Relaxed structures from a DFT study of the gas-phase protolysis Ru(dmpd)2 + HCOOH → Ru(HCOO)(dmpd) + Hdmpd; Hdmpd: 2,4-dimethyl-1,3-pentadiene, dmpd: 2,4-dimethylpentadienyl

They can include metastable forms and fragments. Learned potentials proposed many of the starting structures.

A free molecule (8 C, 12 H, 2 O and 1 Ru atoms, singlet), relaxed in ωB97X-D3(BJ):
23
pbc="F F F"
Ru -0.257 -0.628 0.45
C 0.73 -1.44 -1.222
H 1.229 -2.409 -1.099
H 0.106 -1.386 -2.116
C 1.454 -0.322 -0.719
C 2.846 -0.508 -0.152
H 3.598 -0.305 -0.931
H 2.991 -1.546 0.183
H 3.042 0.165 0.697
C 0.829 0.957 -0.498
H 1.44 1.706 0.018
C -0.57 1.207 -0.522
C -1.475 0.18 -0.983
H -2.52 0.326 -0.681
H -1.377 -0.262 -1.977
C -1.101 2.438 0.172
H -1.962 2.17 0.802
H -1.443 3.173 -0.575
H -0.341 2.913 0.809
O -1.158 -2.352 1.326
C -1.829 -1.62 2.113
H -2.504 -2.09 2.856
O -1.726 -0.365 2.051

The reactants' complex (15 C, 24 H, 2 O and 1 Ru atoms, singlet), relaxed in ωB97X-D3(BJ):
42
pbc="F F F"
Ru 0.061 -0.1 0.047
C 1.682 -1.123 1.067
H 2.585 -1.393 0.51
H 1.296 -1.935 1.681
C 1.617 0.23 1.51
C 2.786 1.172 1.329
H 3.415 1.165 2.236
H 2.46 2.207 1.146
H 3.418 0.848 0.491
C 0.403 0.767 2.048
H 0.412 1.831 2.309
C -0.875 0.142 2.002
C -1.066 -1.202 1.528
H -2.116 -1.457 1.347
H -0.501 -2.03 1.956
C -2.08 0.989 2.344
H -2.353 0.813 3.397
H -1.891 2.065 2.217
H -2.946 0.704 1.731
C 0.195 -1.262 -1.778
H -0.75 -1.286 -2.32
H 0.714 -2.227 -1.786
C 1.078 -0.133 -1.885
C 2.552 -0.359 -2.138
H 3.179 0.451 -1.738
H 2.882 -1.313 -1.706
H 2.723 -0.415 -3.226
C 0.647 1.199 -1.64
H 1.427 1.968 -1.633
C -0.635 1.585 -1.129
C -1.693 0.641 -1.012
H -2.561 0.979 -0.436
H -1.954 -0.05 -1.809
C -0.785 2.996 -0.605
H -1.12 3.661 -1.419
H -1.547 3.036 0.185
H 0.16 3.392 -0.205
O -3.055 -2.522 -1.564
C -2.499 -3.485 -1.102
H -2.886 -4.522 -1.193
O -1.357 -3.479 -0.42
H -1.025 -2.549 -0.339
